Relaxed point defects in Al2SnO5 (Cmcm)

Each is one defect in a periodic cell, named by the atoms that it adds and removes. Nearby atoms may have rearranged, and its site needn't be the most stable one. Unless it was free, the lattice is the bulk crystal's, which may come from another functional.

V in place of one Al atom (Al19O50Sn10V, charge +2), loosely relaxed in r2SCAN:
80
Lattice="0 -9.5708 0 0 0 10.0575 -9.0923 -4.7854 0" pbc="T T T"
Al -7.275 -8.277 0.545
Al -3.699 -8.276 0.545
V -0.001 -8.308 0.528
Al -5.394 -3.49 0.545
Al -1.817 -3.492 0.544
O -1.748 -7.826 0.647
O -7.344 -12.609 0.652
O -5.488 -7.763 0.654
O -3.604 -2.977 0.651
O 0 -2.935 0.675
O -7.32 -10.022 1.074
O -3.613 -9.99 1.103
O -5.475 -5.205 1.103
O -1.773 -5.238 1.074
O -0.001 -0.394 1.088
O -5.483 -12.227 2.411
O -3.608 -7.443 2.412
Sn -3.654 -11.354 2.515
Sn -7.268 -11.318 2.546
O -7.265 -7.456 2.511
O -0.002 -7.43 2.473
Sn -5.438 -6.569 2.516
Sn -1.825 -6.532 2.547
O -1.829 -2.672 2.512
Sn -0.002 -1.858 2.554
O -7.274 -9.958 3.942
O -3.653 -9.981 3.925
O -5.438 -5.196 3.924
O -1.818 -5.171 3.942
O -0.001 -0.42 3.891
O -7.282 -12.527 4.35
O -5.428 -7.743 4.35
O -1.812 -7.741 4.351
O -3.665 -2.958 4.35
O 0 -2.964 4.391
Al -7.248 -8.25 4.522
Al -3.628 -8.28 4.517
Al -0.001 -8.279 4.485
Al -5.466 -3.493 4.517
Al -1.844 -3.463 4.522
Al -3.657 -10.864 5.555
Al -7.261 -10.847 5.566
Al -5.437 -6.079 5.554
Al -1.832 -6.061 5.566
Al -0.001 -1.314 5.55
O -5.467 -11.394 5.7
O -7.261 -6.601 5.683
O -3.625 -6.608 5.701
O -0.001 -6.59 5.693
O -1.832 -1.815 5.685
O -3.619 -9.158 6.139
O -0.001 -9.164 6.119
O -7.245 -9.144 6.145
O -5.475 -4.373 6.138
O -1.848 -4.358 6.145
Sn -9.091 -12.538 7.478
Sn -7.254 -7.762 7.538
Sn -1.835 -2.977 7.537
O -7.273 -11.686 7.584
Sn -3.645 -7.798 7.552
O -9.091 -6.897 7.559
O -5.44 -6.889 7.584
O -1.821 -6.902 7.585
Sn -5.451 -3.011 7.551
O -3.651 -2.106 7.585
O 0 -9.169 8.94
O -3.654 -9.156 8.969
O -7.312 -9.128 8.954
O -5.438 -4.369 8.969
O -1.782 -4.343 8.953
O -7.286 -6.577 9.398
O 0.001 -6.643 9.379
O -1.806 -1.792 9.397
Al 0 -1.391 9.445
O -5.483 -11.412 9.454
Al -3.635 -10.877 9.527
Al -7.26 -10.836 9.466
O -3.609 -6.628 9.453
Al -5.457 -6.091 9.526
Al -1.832 -6.051 9.465

V in place of one Al atom (Al19O50Sn10V, atomic moments summing to 1.9 μB), loosely relaxed in r2SCAN:
80
Lattice="0 -9.5708 0 0 0 10.0575 -9.0923 -4.7854 0" pbc="T T T"
Al -7.273 -8.276 0.528
Al -3.672 -8.258 0.53
Al -5.421 -3.472 0.531
Al -1.818 -3.49 0.528
V -0.001 -8.282 0.559
O 0 -3.007 0.647
O -7.211 -12.486 0.657
O -5.467 -7.747 0.662
O -1.883 -7.7 0.656
O -3.625 -2.962 0.663
O -7.278 -9.986 1.099
O -3.625 -9.978 1.102
O -5.468 -5.193 1.102
O -1.815 -5.2 1.099
O 0 -0.519 1.091
O -5.443 -12.228 2.519
Sn -7.261 -11.347 2.521
Sn -3.629 -11.349 2.517
O -7.269 -7.467 2.519
O -3.65 -7.442 2.518
Sn -5.464 -6.563 2.517
Sn -1.831 -6.562 2.521
O -1.824 -2.683 2.519
Sn -0.001 -1.839 2.537
O 0 -7.425 2.603
O -7.26 -9.985 3.933
O -3.632 -9.982 3.929
O -5.46 -5.196 3.929
O -1.831 -5.2 3.933
O -0.001 -0.423 3.911
O -7.262 -12.538 4.379
O -1.831 -7.752 4.38
O -5.457 -7.749 4.376
O -3.635 -2.964 4.376
O 0 -2.984 4.376
Al -7.265 -8.272 4.503
Al -3.642 -8.264 4.504
Al 0 -8.264 4.479
Al -5.451 -3.478 4.504
Al -1.826 -3.487 4.504
Al -7.269 -10.878 5.564
Al -3.634 -10.868 5.562
Al -5.459 -6.082 5.562
Al -1.824 -6.092 5.564
Al 0 -1.294 5.554
O -5.448 -11.382 5.687
O -7.28 -6.601 5.684
O -3.644 -6.596 5.687
O 0 -6.596 5.688
O -1.812 -1.815 5.684
O -7.271 -9.158 6.132
O -3.644 -9.151 6.135
O 0 -9.149 6.115
O -5.449 -4.366 6.134
O -1.822 -4.372 6.132
O -7.266 -11.695 7.536
Sn -7.268 -7.788 7.539
Sn -3.647 -7.776 7.541
Sn 0 -7.779 7.533
O -5.463 -6.897 7.534
O -1.828 -6.911 7.536
Sn -5.448 -2.991 7.541
Sn -1.823 -3.002 7.538
O -3.63 -2.113 7.534
O 0.001 -2.142 7.549
O 0 -9.213 8.891
O -7.248 -9.153 8.951
O -3.64 -9.143 8.957
O -5.452 -4.358 8.957
O -1.844 -4.367 8.951
O 0 -6.562 9.335
O -5.434 -11.373 9.386
O -7.273 -6.608 9.393
O -3.658 -6.587 9.386
O -1.82 -1.822 9.393
Al -7.261 -10.868 9.514
Al -3.626 -10.861 9.522
Al -5.466 -6.076 9.522
Al -1.831 -6.082 9.514
Al 0 -1.351 9.494

V in place of one Al atom (Al19O50Sn10V, charge -2, atomic moments summing to 1.9 μB), loosely relaxed in r2SCAN:
80
Lattice="0 -9.5708 0 0 0 10.0575 -9.0923 -4.7854 0" pbc="T T T"
Al -7.281 -8.271 0.516
Al -3.694 -8.26 0.521
Al -5.404 -3.471 0.526
Al -1.816 -3.492 0.516
V -9.08 -13.017 0.588
O -7.137 -12.467 0.638
O -5.474 -7.747 0.639
O -1.963 -7.69 0.641
O -3.625 -2.965 0.631
O -0.002 -3.039 0.601
O -7.261 -9.975 1.097
O -3.648 -9.981 1.093
O -9.081 -5.332 1.097
O -5.446 -5.193 1.098
O -1.828 -5.196 1.096
Sn -7.239 -11.354 2.516
Sn -3.616 -11.348 2.523
O -7.27 -7.509 2.528
Sn -5.474 -6.562 2.526
Sn -1.842 -6.582 2.508
O -1.829 -2.738 2.523
Sn -0.007 -1.845 2.542
O -5.415 -12.269 2.559
O -9.083 -12.204 2.647
O -3.674 -7.476 2.562
O -7.252 -9.989 3.937
O -3.632 -9.978 3.939
O -5.463 -5.193 3.943
O -1.838 -5.21 3.928
O 0.001 -0.416 3.915
O -7.249 -12.548 4.423
O -5.468 -7.758 4.422
O -1.835 -7.766 4.409
O -3.625 -2.973 4.423
O -0.002 -2.997 4.396
Al -9.088 -13.035 4.478
Al -7.27 -8.276 4.507
Al -3.648 -8.256 4.505
Al -5.442 -3.473 4.51
Al -1.824 -3.497 4.501
Al -7.27 -10.892 5.563
Al -3.625 -10.872 5.566
Al -5.465 -6.088 5.57
Al -1.821 -6.107 5.556
Al -0.001 -1.286 5.551
O -5.44 -11.367 5.68
O -7.291 -6.591 5.663
O -3.646 -6.586 5.67
O -0.001 -6.587 5.677
O -1.804 -1.807 5.667
O -9.09 -13.926 6.107
O -7.281 -9.168 6.131
O -3.641 -9.152 6.134
O -5.441 -4.368 6.138
O -1.814 -4.384 6.126
O -7.26 -11.681 7.525
Sn -7.276 -7.79 7.533
Sn -3.656 -7.766 7.536
Sn -0.001 -7.78 7.544
O -5.477 -6.869 7.506
O -1.834 -6.893 7.526
Sn -5.439 -2.979 7.538
Sn -1.813 -3.008 7.533
O -3.613 -2.089 7.518
O 0 -2.119 7.547
O -7.226 -9.158 8.946
O -0.023 -9.217 8.878
O -3.658 -9.143 8.949
O -1.871 -4.377 8.945
O -5.449 -4.355 8.954
O -9.091 -11.308 9.328
O -5.412 -11.351 9.358
O -7.271 -6.602 9.405
O -3.683 -6.568 9.36
O -1.822 -1.821 9.406
Al -7.252 -10.875 9.521
Al -3.62 -10.861 9.512
Al -5.473 -6.071 9.519
Al -1.84 -6.096 9.521
Al -0.003 -1.326 9.511

V in place of one Al atom (Al19O50Sn10V, charge -1, atomic moments summing to 2.7 μB), loosely relaxed in r2SCAN:
80
Lattice="0 -9.5708 0 0 0 10.0575 -9.0923 -4.7854 0" pbc="T T T"
Al -7.28 -8.272 0.519
Al -3.693 -8.263 0.522
Al -5.403 -3.476 0.525
Al -1.816 -3.493 0.518
V -9.081 -13.013 0.588
O -0.002 -3.041 0.624
O -7.128 -12.462 0.661
O -5.47 -7.742 0.661
O -1.969 -7.683 0.664
O -3.625 -2.96 0.657
O -7.261 -9.973 1.103
O -3.651 -9.984 1.101
O -9.091 -5.334 1.097
O -5.446 -5.196 1.102
O -1.832 -5.194 1.102
Sn -7.244 -11.351 2.516
Sn -3.618 -11.349 2.525
O -7.268 -7.486 2.527
Sn -5.477 -6.562 2.526
Sn -1.838 -6.58 2.51
O -1.829 -2.709 2.527
Sn -0.002 -1.841 2.536
O -9.083 -12.181 2.642
O -5.418 -12.24 2.568
O -3.674 -7.449 2.57
O -7.247 -9.989 3.934
O -3.627 -9.981 3.936
O -9.09 -5.203 3.911
O -5.467 -5.195 3.938
O -1.842 -5.209 3.926
O -7.25 -12.543 4.398
O -5.47 -7.753 4.403
O -1.836 -7.762 4.387
O -3.623 -2.968 4.404
O -0.001 -2.993 4.373
Al -9.088 -13.035 4.471
Al -7.27 -8.277 4.505
Al -3.649 -8.257 4.504
Al -5.442 -3.472 4.507
Al -1.823 -3.497 4.5
Al 0 -1.281 5.548
Al -7.27 -10.89 5.563
Al -3.624 -10.873 5.568
Al -5.466 -6.088 5.568
Al -1.82 -6.106 5.556
O -5.441 -11.374 5.687
O -7.292 -6.597 5.678
O -3.647 -6.592 5.68
O 0 -6.593 5.681
O -1.8 -1.812 5.679
O -9.09 -13.923 6.103
O -7.284 -9.165 6.131
O -3.645 -9.152 6.134
O -5.442 -4.367 6.136
O -1.81 -4.382 6.127
O -7.262 -11.698 7.523
Sn -7.276 -7.792 7.536
Sn -3.653 -7.769 7.537
Sn -0.002 -7.784 7.544
O -5.476 -6.894 7.508
O -1.833 -6.91 7.523
Sn -5.44 -2.983 7.537
Sn -1.813 -3.01 7.534
O -3.614 -2.114 7.509
O 0 -2.144 7.552
O -7.221 -9.158 8.947
O -0.018 -9.218 8.871
O -3.657 -9.145 8.949
O -1.872 -4.377 8.945
O -5.445 -4.357 8.951
O -5.411 -11.359 9.345
O -9.091 -11.31 9.321
O -3.682 -6.575 9.348
O -7.271 -6.609 9.394
O -1.825 -1.828 9.394
Al -7.252 -10.874 9.524
Al -3.622 -10.86 9.516
Al -5.472 -6.072 9.517
Al -1.84 -6.095 9.525
Al -0.004 -1.321 9.51

V in place of one Al atom (Al19O50Sn10V, charge +1, atomic moments summing to 0.9 μB), loosely relaxed in r2SCAN:
80
Lattice="0 -9.5708 0 0 0 10.0575 -9.0923 -4.7854 0" pbc="T T T"
Al -7.275 -8.281 0.538
Al -3.677 -8.269 0.543
V -0.001 -8.303 0.511
Al -5.416 -3.483 0.543
Al -1.817 -3.496 0.538
O -7.306 -12.582 0.646
O -1.788 -7.798 0.643
O -5.479 -7.76 0.66
O -3.613 -2.974 0.659
O 0 -2.986 0.663
O -7.305 -10.016 1.08
O -3.621 -9.988 1.104
O -5.47 -5.203 1.103
O -1.787 -5.232 1.08
O 0 -0.475 1.084
O -5.472 -12.228 2.437
O -3.621 -7.442 2.437
Sn -3.647 -11.355 2.515
Sn -7.267 -11.332 2.537
O -7.27 -7.461 2.522
Sn -5.448 -6.57 2.515
Sn -1.825 -6.547 2.537
O -1.824 -2.676 2.522
Sn 0 -1.834 2.539
O 0 -7.422 2.57
O -7.262 -9.968 3.936
O -3.643 -9.981 3.925
O -5.448 -5.195 3.925
O -1.83 -5.183 3.937
O -0.001 -0.419 3.909
O -7.266 -12.528 4.372
O -5.437 -7.746 4.355
O -1.828 -7.743 4.373
O -3.655 -2.96 4.355
O 0 -2.966 4.387
Al -7.259 -8.256 4.509
Al -3.634 -8.274 4.517
Al -0.001 -8.267 4.474
Al -5.459 -3.488 4.516
Al -1.834 -3.471 4.509
Al -7.258 -10.856 5.564
Al -3.648 -10.865 5.556
Al -5.445 -6.079 5.556
Al -1.835 -6.071 5.565
Al 0 -1.296 5.556
O -5.453 -11.389 5.696
O -7.265 -6.596 5.684
O -3.639 -6.603 5.696
O 0 -6.586 5.692
O -1.827 -1.811 5.685
O -3.634 -9.156 6.139
O -7.252 -9.145 6.138
O 0 -9.144 6.122
O -5.459 -4.371 6.138
O -1.84 -4.359 6.139
Sn -7.262 -7.767 7.539
Sn -0.001 -7.748 7.501
Sn -1.828 -2.981 7.539
O -7.263 -11.688 7.558
Sn -3.646 -7.792 7.552
O -9.091 -6.902 7.553
O -5.446 -6.892 7.569
O -1.83 -6.902 7.559
Sn -5.447 -3.006 7.551
O -3.645 -2.107 7.569
O 0 -9.177 8.926
O -1.823 -4.351 8.95
O -3.649 -9.155 8.966
O -7.27 -9.137 8.95
O -5.444 -4.368 8.966
O 0 -6.576 9.334
O -5.469 -11.403 9.434
O -7.28 -6.591 9.395
O -3.624 -6.618 9.434
O -1.811 -1.806 9.395
Al -3.633 -10.875 9.528
Al -7.267 -10.847 9.478
Al -5.459 -6.089 9.527
Al -1.825 -6.062 9.476
Al 0 -1.375 9.489
